Relaxed structures from a DFT study of an N vacancy near the interface of pseudomorphic Al0.25Ga0.75N on GaN(0001)

They can include metastable forms and reference structures, such as a clean host or a free molecule. Learned potentials proposed many of the starting structures, and made any amorphous part.

A periodic cell (Al40Ga280N319, charge +2, net moment 1 μB), relaxed in HSE06:
639
Lattice="12.7344 11.0283 0 -12.7344 11.0283 0 0 0 25.7721" pbc="T T T"
N 0.001 1.84 0.711
N -4.778 4.595 0.711
N -1.59 4.595 0.711
N 1.59 4.594 0.712
N 4.776 4.594 0.717
N -6.368 7.355 0.668
N -3.185 7.357 0.711
N -0.001 7.353 0.667
N 3.183 7.354 0.712
N 6.366 7.351 0.667
N -11.14 10.109 0.71
N -7.961 10.111 0.715
N -4.776 10.111 0.715
N -1.597 10.109 0.71
N 1.592 10.108 0.711
N 4.772 10.108 0.711
N 7.96 10.108 0.711
N 11.14 10.108 0.711
N -9.549 12.867 0.669
N -6.368 12.87 0.698
N -3.188 12.867 0.669
N -0.004 12.869 0.711
N 3.181 12.866 0.666
N 6.366 12.869 0.71
N 9.551 12.866 0.666
N -4.779 15.622 0.717
N -1.592 15.622 0.712
N 1.588 15.623 0.711
N 4.776 15.623 0.711
N -3.186 18.382 0.712
N -0.002 18.381 0.667
N 3.183 18.385 0.711
Ga -3.185 3.67 1.339
Ga 3.178 3.673 1.349
Ga -4.781 6.434 1.341
Ga -1.588 6.436 1.34
Ga 1.585 6.438 1.342
Ga 4.779 6.442 1.347
Ga -6.368 9.18 1.35
Ga 0 9.185 1.341
Ga 6.366 9.188 1.34
Ga -11.142 11.949 1.345
Ga -1.595 11.948 1.345
Ga -7.966 11.951 1.348
Ga -4.771 11.951 1.348
Ga 1.596 11.95 1.34
Ga 4.77 11.951 1.338
Ga 7.962 11.951 1.338
Ga 11.136 11.95 1.34
Ga -3.181 14.701 1.349
Ga 3.183 14.698 1.339
Ga -4.781 17.47 1.347
Ga -1.587 17.466 1.342
Ga 1.585 17.464 1.34
Ga 4.778 17.463 1.341
Ga -0.002 20.213 1.341
Ga -0.003 3.676 1.355
Ga -9.556 9.188 1.358
Ga -3.181 9.188 1.358
Ga 3.183 9.193 1.353
Ga 9.549 9.193 1.353
Ga -6.368 14.706 1.36
Ga 0.001 14.705 1.355
Ga 6.366 14.704 1.351
N -3.184 3.675 3.292
N 0 3.676 3.302
N 3.183 3.674 3.297
N -4.779 6.436 3.293
N -1.592 6.435 3.293
N 1.589 6.434 3.294
N 4.776 6.434 3.296
N -9.551 9.192 3.303
N -6.368 9.19 3.297
N -3.186 9.192 3.303
N -0.002 9.189 3.293
N 3.182 9.19 3.301
N 6.366 9.187 3.293
N 9.55 9.19 3.301
N -11.14 11.949 3.295
N -7.96 11.95 3.294
N -4.777 11.95 3.294
N -1.596 11.949 3.295
N 1.591 11.949 3.293
N 4.772 11.948 3.292
N 7.96 11.948 3.292
N 11.141 11.949 3.293
N -6.368 14.703 3.302
N -3.185 14.702 3.297
N -0.002 14.705 3.302
N 3.182 14.703 3.292
N 6.366 14.705 3.3
N -4.779 17.462 3.296
N -1.591 17.462 3.294
N 1.589 17.463 3.293
N 4.776 17.464 3.293
N 0 20.217 3.293
Ga -0.002 1.838 3.935
Ga -4.776 4.595 3.933
Ga -1.595 4.596 3.934
Ga 1.59 4.597 3.937
Ga 4.773 4.597 3.939
Ga -6.368 7.35 3.939
Ga -3.185 7.35 3.935
Ga -0.002 7.353 3.937
Ga 3.181 7.353 3.936
Ga 6.366 7.354 3.94
Ga -11.145 10.11 3.936
Ga -7.96 10.11 3.939
Ga -4.777 10.11 3.939
Ga -1.591 10.11 3.936
Ga 1.59 10.111 3.934
Ga 4.775 10.111 3.933
Ga 7.957 10.111 3.933
Ga 11.142 10.11 3.934
Ga -9.553 12.867 3.942
Ga -6.368 12.866 3.942
Ga -3.184 12.867 3.942
Ga 0 12.866 3.935
Ga 3.183 12.867 3.935
Ga 6.366 12.865 3.932
Ga 9.549 12.867 3.935
Ga -4.775 15.625 3.939
Ga -1.592 15.625 3.937
Ga 1.592 15.624 3.933
Ga 4.773 15.623 3.933
Ga -3.184 18.381 3.936
Ga -0.001 18.381 3.937
Ga 3.183 18.379 3.935
N 0 1.838 5.888
N -4.776 4.596 5.886
N -1.593 4.596 5.887
N 1.592 4.595 5.889
N 4.774 4.595 5.891
N -6.368 7.353 5.891
N -3.185 7.353 5.888
N -0.001 7.352 5.889
N 3.183 7.352 5.889
N 6.366 7.352 5.891
N -11.144 10.11 5.889
N -7.96 10.111 5.89
N -4.777 10.111 5.89
N -1.593 10.11 5.889
N 1.59 10.11 5.887
N 4.774 10.109 5.887
N 7.957 10.109 5.887
N 11.142 10.109 5.887
N -9.551 12.866 5.892
N -6.368 12.866 5.892
N -3.186 12.866 5.892
N -0.002 12.866 5.888
N 3.182 12.866 5.888
N 6.366 12.866 5.886
N 9.55 12.866 5.888
N -4.777 15.623 5.891
N -1.594 15.623 5.889
N 1.591 15.624 5.887
N 4.774 15.624 5.886
N -3.185 18.38 5.889
N -0.001 18.381 5.889
N 3.182 18.381 5.888
Ga -3.185 3.676 6.524
Ga -0.002 3.676 6.526
Ga 3.182 3.677 6.529
Ga -4.776 6.432 6.525
Ga -1.593 6.433 6.525
Ga 1.591 6.434 6.526
Ga 4.774 6.434 6.528
Ga -9.552 9.19 6.527
Ga -6.368 9.19 6.528
Ga -3.184 9.19 6.527
Ga -0.001 9.191 6.526
Ga 3.183 9.191 6.525
Ga 6.366 9.192 6.525
Ga 9.549 9.191 6.525
Ga -11.145 11.947 6.527
Ga -7.96 11.947 6.531
Ga -4.777 11.947 6.531
Ga -1.592 11.947 6.527
Ga 1.591 11.947 6.525
Ga 4.775 11.948 6.523
Ga 7.957 11.948 6.523
Ga 11.141 11.947 6.525
Ga -6.368 14.705 6.53
Ga -3.184 14.705 6.529
Ga 0 14.705 6.526
Ga 3.183 14.705 6.524
Ga 6.366 14.704 6.523
Ga -4.776 17.462 6.528
Ga -1.593 17.462 6.526
Ga 1.591 17.461 6.525
Ga 4.774 17.461 6.525
Ga -0.002 20.219 6.526
N -3.185 3.676 8.479
N -0.001 3.676 8.482
N 3.183 3.676 8.483
N -4.776 6.433 8.48
N -1.593 6.433 8.48
N 1.591 6.433 8.481
N 4.774 6.433 8.482
N -9.552 9.191 8.484
N -6.368 9.191 8.483
N -3.185 9.191 8.484
N -0.001 9.191 8.48
N 3.182 9.19 8.482
N 6.366 9.19 8.48
N 9.55 9.19 8.482
N -11.143 11.948 8.482
N -7.959 11.948 8.485
N -4.777 11.948 8.485
N -1.593 11.948 8.482
N 1.59 11.947 8.479
N 4.774 11.947 8.478
N 7.958 11.947 8.478
N 11.142 11.947 8.479
N -6.368 14.704 8.487
N -3.185 14.704 8.483
N -0.001 14.705 8.482
N 3.182 14.705 8.479
N 6.366 14.704 8.48
N -4.776 17.461 8.482
N -1.593 17.461 8.481
N 1.591 17.461 8.48
N 4.774 17.461 8.48
N -0.001 20.219 8.48
Ga -0.002 1.837 9.116
Ga -4.776 4.595 9.114
Ga -1.595 4.596 9.115
Ga 1.591 4.596 9.116
Ga 4.773 4.597 9.119
Ga -6.368 7.351 9.113
Ga -3.185 7.35 9.115
Ga -0.002 7.352 9.113
Ga 3.182 7.352 9.116
Ga 6.366 7.354 9.114
Ga -11.146 10.11 9.116
Ga -7.96 10.11 9.118
Ga -4.777 10.11 9.118
Ga -1.591 10.11 9.116
Ga 1.59 10.11 9.115
Ga 4.775 10.111 9.115
Ga 7.957 10.111 9.115
Ga 11.142 10.11 9.115
Ga -9.553 12.866 9.116
Ga -6.368 12.865 9.121
Ga -3.184 12.866 9.116
Ga 0 12.865 9.116
Ga 3.183 12.866 9.112
Ga 6.366 12.865 9.114
Ga 9.549 12.866 9.112
Ga -4.775 15.625 9.119
Ga -1.593 15.625 9.116
Ga 1.592 15.624 9.115
Ga 4.773 15.623 9.114
Ga -3.184 18.38 9.116
Ga -0.001 18.381 9.113
Ga 3.182 18.378 9.115
N -0.001 1.835 11.074
N -4.774 4.596 11.072
N -1.596 4.596 11.073
N 1.593 4.597 11.075
N 4.773 4.596 11.079
N -3.185 7.349 11.074
N 3.182 7.35 11.074
N -6.368 7.351 11.069
N -0.001 7.352 11.068
N 6.366 7.353 11.069
N -11.146 10.11 11.074
N -7.958 10.111 11.079
N -4.779 10.111 11.079
N -1.59 10.11 11.074
N 1.588 10.111 11.073
N 4.777 10.111 11.073
N 7.955 10.111 11.073
N 11.144 10.111 11.073
N -9.551 12.866 11.074
N -6.368 12.864 11.082
N -3.185 12.866 11.074
N -0.001 12.864 11.074
N 3.182 12.866 11.067
N 6.366 12.863 11.072
N 9.55 12.866 11.067
N -4.775 15.625 11.079
N -1.595 15.625 11.075
N 1.593 15.625 11.073
N 4.772 15.624 11.072
N -3.185 18.378 11.074
N -0.001 18.38 11.068
N 3.182 18.377 11.074
Ga -3.185 3.673 11.707
Ga -0.003 3.676 11.696
Ga 3.18 3.675 11.708
Ga -4.778 6.432 11.707
Ga -1.591 6.433 11.708
Ga 1.588 6.435 11.707
Ga 4.776 6.437 11.708
Ga -9.554 9.188 11.695
Ga -6.368 9.185 11.706
Ga -3.183 9.188 11.695
Ga 0 9.188 11.708
Ga 3.183 9.192 11.696
Ga 6.366 9.19 11.708
Ga 9.549 9.192 11.696
Ga -11.145 11.948 11.707
Ga -7.963 11.948 11.711
Ga -4.774 11.948 11.711
Ga -1.592 11.948 11.707
Ga 1.594 11.948 11.707
Ga 4.773 11.949 11.707
Ga 7.959 11.949 11.707
Ga 11.138 11.948 11.707
Ga -6.368 14.706 11.7
Ga -3.183 14.703 11.708
Ga 0 14.704 11.696
Ga 3.183 14.701 11.707
Ga 6.366 14.703 11.696
Ga -4.778 17.465 11.708
Ga -1.59 17.463 11.707
Ga 1.588 17.462 11.708
Ga 4.776 17.46 11.707
Ga -0.002 20.216 11.708
N -0.001 3.676 13.648
N -9.554 9.188 13.648
N -3.183 9.188 13.648
N 3.182 9.191 13.647
N 9.55 9.191 13.647
N -0.001 14.704 13.648
N 6.366 14.704 13.646
N -3.185 3.641 13.67
N 3.181 3.643 13.674
N -4.806 6.449 13.671
N -1.563 6.45 13.671
N 1.56 6.451 13.672
N 4.804 6.452 13.673
N -6.368 9.153 13.673
N -0.001 9.155 13.671
N 6.366 9.156 13.671
N -11.115 11.964 13.672
N -7.99 11.964 13.684
N -4.747 11.964 13.684
N -1.621 11.964 13.672
N 1.621 11.965 13.671
N 4.744 11.965 13.67
N 7.988 11.965 13.67
N 11.111 11.965 13.671
N -6.368 14.704 13.66
N -3.184 14.671 13.674
N 3.182 14.669 13.67
N -4.806 17.481 13.673
N -1.563 17.479 13.672
N 1.56 17.478 13.671
N 4.804 17.477 13.671
N -0.002 20.184 13.671
Ga -0.005 1.84 14.282
Ga -4.778 4.592 14.282
Ga -1.593 4.593 14.282
Ga 1.585 4.597 14.281
Ga 4.77 4.6 14.278
Al -6.368 7.346 14.268
Ga -3.184 7.349 14.282
Al -0.002 7.352 14.269
Ga 3.18 7.357 14.282
Al 6.366 7.356 14.269
Ga -11.145 10.107 14.282
Ga -7.964 10.099 14.274
Ga -4.773 10.099 14.274
Ga -1.592 10.107 14.282
Ga 1.593 10.109 14.282
Ga 4.773 10.11 14.283
Ga 7.959 10.11 14.283
Ga 11.139 10.109 14.282
Al -9.559 12.868 14.264
Ga -6.368 12.869 14.281
Al -3.178 12.868 14.264
Ga 0.002 12.868 14.282
Al 3.184 12.866 14.269
Ga 6.366 12.868 14.282
Al 9.548 12.866 14.269
Ga -4.773 15.628 14.278
Ga -1.588 15.625 14.281
Ga 1.591 15.621 14.282
Ga 4.776 15.62 14.282
Ga -3.183 18.385 14.282
Al 0 18.381 14.269
Ga 3.182 18.378 14.282
N -0.003 1.873 16.243
N -4.807 4.576 16.242
N -1.563 4.576 16.242
N 1.559 4.579 16.244
N 4.8 4.583 16.246
N -6.368 7.349 16.168
N -3.184 7.383 16.243
N -0.002 7.352 16.168
N 3.18 7.389 16.244
N 6.366 7.354 16.17
N -11.114 10.091 16.244
N -7.992 10.082 16.243
N -4.744 10.082 16.243
N -1.623 10.091 16.244
N 1.62 10.093 16.243
N 4.744 10.093 16.243
N 7.988 10.093 16.243
N 11.112 10.093 16.243
N -9.56 12.869 16.169
N -3.177 12.869 16.169
N 0.001 12.902 16.244
N 3.183 12.866 16.167
N 6.366 12.901 16.242
N 9.549 12.866 16.167
N -4.802 15.611 16.246
N -1.562 15.607 16.244
N 1.561 15.605 16.242
N 4.804 15.604 16.242
N -3.183 18.418 16.244
N 0 18.38 16.168
N 3.182 18.411 16.243
N -6.368 12.901 16.276
Ga -3.186 3.666 16.842
Al -0.004 3.676 16.837
Ga 3.176 3.674 16.836
Ga -4.782 6.431 16.841
Ga -1.585 6.433 16.841
Ga 1.581 6.44 16.84
Ga 4.779 6.449 16.838
Al -9.56 9.181 16.834
Ga -6.368 9.17 16.834
Al -3.177 9.181 16.834
Ga 0.002 9.181 16.841
Al 3.182 9.195 16.837
Ga 6.366 9.189 16.842
Al 9.55 9.195 16.837
Ga -11.149 11.948 16.839
Ga -7.993 11.935 16.796
Ga -4.743 11.934 16.796
Ga -1.588 11.948 16.839
Ga 1.602 11.952 16.841
Ga 4.768 11.953 16.842
Ga 7.964 11.953 16.842
Ga 11.13 11.952 16.841
Al -6.368 14.731 16.806
Ga -3.178 14.702 16.836
Al 0.002 14.705 16.837
Ga 3.183 14.694 16.842
Al 6.366 14.702 16.838
Ga -4.781 17.478 16.838
Ga -1.584 17.468 16.84
Ga 1.582 17.462 16.841
Ga 4.78 17.459 16.841
Ga -0.004 20.209 16.841
N 0 3.676 18.733
N -9.554 9.187 18.734
N -3.183 9.187 18.734
N 3.182 9.193 18.733
N 9.55 9.193 18.733
N -6.368 14.717 18.74
N -0.002 14.704 18.734
N 6.366 14.704 18.734
N -3.184 3.638 18.802
N 3.184 3.639 18.805
N -4.809 6.45 18.802
N -1.559 6.45 18.802
N 1.558 6.452 18.803
N 4.807 6.455 18.804
N -6.368 9.149 18.802
N -0.001 9.153 18.803
N 6.366 9.155 18.803
N -11.11 11.965 18.805
N -8.002 11.955 18.805
N -4.735 11.955 18.805
N -1.627 11.965 18.805
N 1.623 11.966 18.802
N 4.742 11.967 18.803
N 7.99 11.967 18.803
N 11.109 11.966 18.802
N -3.186 14.667 18.805
N 3.182 14.666 18.802
N -4.809 17.483 18.804
N -1.561 17.481 18.803
N 1.556 17.478 18.802
N 4.806 17.478 18.802
N -0.001 20.181 18.803
Ga -6.368 12.862 19.104
Ga -0.008 1.847 19.399
Ga -4.784 4.586 19.405
Ga -1.589 4.589 19.404
Ga 1.575 4.596 19.402
Ga 4.762 4.607 19.391
Al -6.368 7.339 19.402
Ga -3.182 7.348 19.401
Al -0.003 7.352 19.403
Ga 3.176 7.369 19.399
Al 6.366 7.361 19.401
Ga -11.143 10.102 19.401
Ga -7.97 10.079 19.388
Ga -4.767 10.079 19.388
Ga -1.594 10.102 19.401
Ga 1.598 10.108 19.404
Ga 4.768 10.11 19.405
Ga 7.964 10.11 19.405
Ga 11.134 10.108 19.404
Al -9.566 12.873 19.392
Al -3.171 12.873 19.392
Ga 0.006 12.875 19.4
Al 3.184 12.867 19.404
Ga 6.366 12.874 19.405
Al 9.548 12.867 19.404
Ga -4.764 15.635 19.391
Ga -1.578 15.625 19.402
Ga 1.587 15.618 19.404
Ga 4.781 15.614 19.405
Ga -3.179 18.397 19.399
Al 0 18.381 19.403
Ga 3.18 18.376 19.401
N -6.368 7.35 21.295
N -0.004 7.352 21.296
N 6.366 7.354 21.296
N -9.546 12.875 21.29
N -3.19 12.875 21.29
N 3.182 12.867 21.295
N 9.55 12.867 21.296
N 0.001 18.38 21.296
N -0.002 1.879 21.361
N -4.809 4.574 21.365
N -1.56 4.574 21.364
N 1.561 4.576 21.364
N 4.795 4.587 21.357
N -3.185 7.379 21.361
N 3.172 7.398 21.361
N -11.108 10.091 21.364
N -7.991 10.073 21.356
N -4.746 10.073 21.356
N -1.629 10.091 21.364
N 1.619 10.094 21.364
N 4.74 10.092 21.365
N 7.992 10.092 21.365
N 11.113 10.094 21.364
N 0 12.907 21.361
N 6.366 12.903 21.365
N -4.797 15.615 21.357
N -1.564 15.604 21.364
N 1.557 15.603 21.364
N 4.807 15.602 21.365
N -3.175 18.426 21.361
N 3.182 18.407 21.361
Ga -3.186 3.666 21.971
Al -0.005 3.679 21.972
Ga 3.168 3.68 21.984
Ga -4.784 6.426 21.972
Ga -1.583 6.429 21.971
Ga 1.577 6.442 21.972
Ga 4.764 6.487 21.974
Al -9.574 9.158 21.973
Ga -6.368 9.155 21.983
Al -3.162 9.158 21.973
Ga 0.004 9.179 21.972
Al 3.179 9.201 21.972
Ga 6.366 9.196 21.972
Al 9.553 9.201 21.971
Ga -8.146 11.838 22.033
Ga -4.591 11.839 22.033
Ga -11.174 11.944 21.974
Ga -1.563 11.944 21.974
Ga 1.605 11.953 21.971
Ga 4.768 11.954 21.971
Ga 7.964 11.954 21.971
Ga 11.127 11.954 21.971
Ga -3.17 14.708 21.984
Al 0.003 14.707 21.972
Ga 3.183 14.694 21.971
Al 6.366 14.701 21.971
Ga -4.766 17.515 21.974
Ga -1.579 17.47 21.972
Ga 1.581 17.458 21.971
Ga 4.781 17.455 21.972
Ga -0.006 20.207 21.971
Al -6.368 14.971 22.053
N -3.184 3.637 23.926
N 3.183 3.638 23.928
N 0 3.676 23.864
N -4.811 6.453 23.926
N -1.559 6.453 23.926
N 1.556 6.454 23.926
N 4.808 6.452 23.924
N -6.368 9.149 23.928
N -9.549 9.192 23.861
N -3.188 9.192 23.861
N -0.004 9.152 23.926
N 3.181 9.191 23.863
N 6.366 9.15 23.926
N 9.551 9.191 23.863
N -11.105 11.969 23.922
N -7.993 11.968 23.923
N -4.744 11.968 23.923
N -1.632 11.969 23.922
N 1.623 11.968 23.926
N 4.739 11.967 23.926
N 7.993 11.967 23.926
N 11.109 11.968 23.926
N -6.368 14.708 23.866
N -3.185 14.666 23.928
N -0.003 14.705 23.864
N 3.182 14.665 23.926
N 6.366 14.704 23.864
N -4.811 17.48 23.924
N -1.558 17.482 23.926
N 1.556 17.482 23.926
N 4.808 17.481 23.926
N 0.001 20.18 23.926
Ga -0.007 1.846 24.537
Ga -4.782 4.588 24.534
Ga -1.591 4.592 24.534
Ga 1.575 4.599 24.539
Al -6.368 7.34 24.546
Ga -3.184 7.35 24.536
Al -0.003 7.354 24.544
Ga 3.176 7.365 24.538
Al 6.366 7.359 24.546
Ga -11.142 10.105 24.537
Ga -1.595 10.105 24.537
Ga 1.595 10.109 24.534
Ga 4.769 10.11 24.534
Ga 7.963 10.11 24.534
Ga 11.137 10.109 24.535
Ga -6.368 12.874 24.535
Ga 0.004 12.874 24.537
Al 3.183 12.867 24.542
Ga 6.366 12.871 24.533
Al 9.549 12.867 24.542
Ga -1.578 15.627 24.538
Ga 1.589 15.62 24.534
Ga 4.779 15.617 24.534
Ga -3.178 18.393 24.538
Al 0.001 18.382 24.544
Ga 3.182 18.378 24.536
Ga 4.755 4.607 24.556
Ga -7.964 10.08 24.554
Ga -4.773 10.08 24.554
Al -9.57 12.879 24.558
Al -3.167 12.879 24.558
Ga -4.757 15.636 24.556
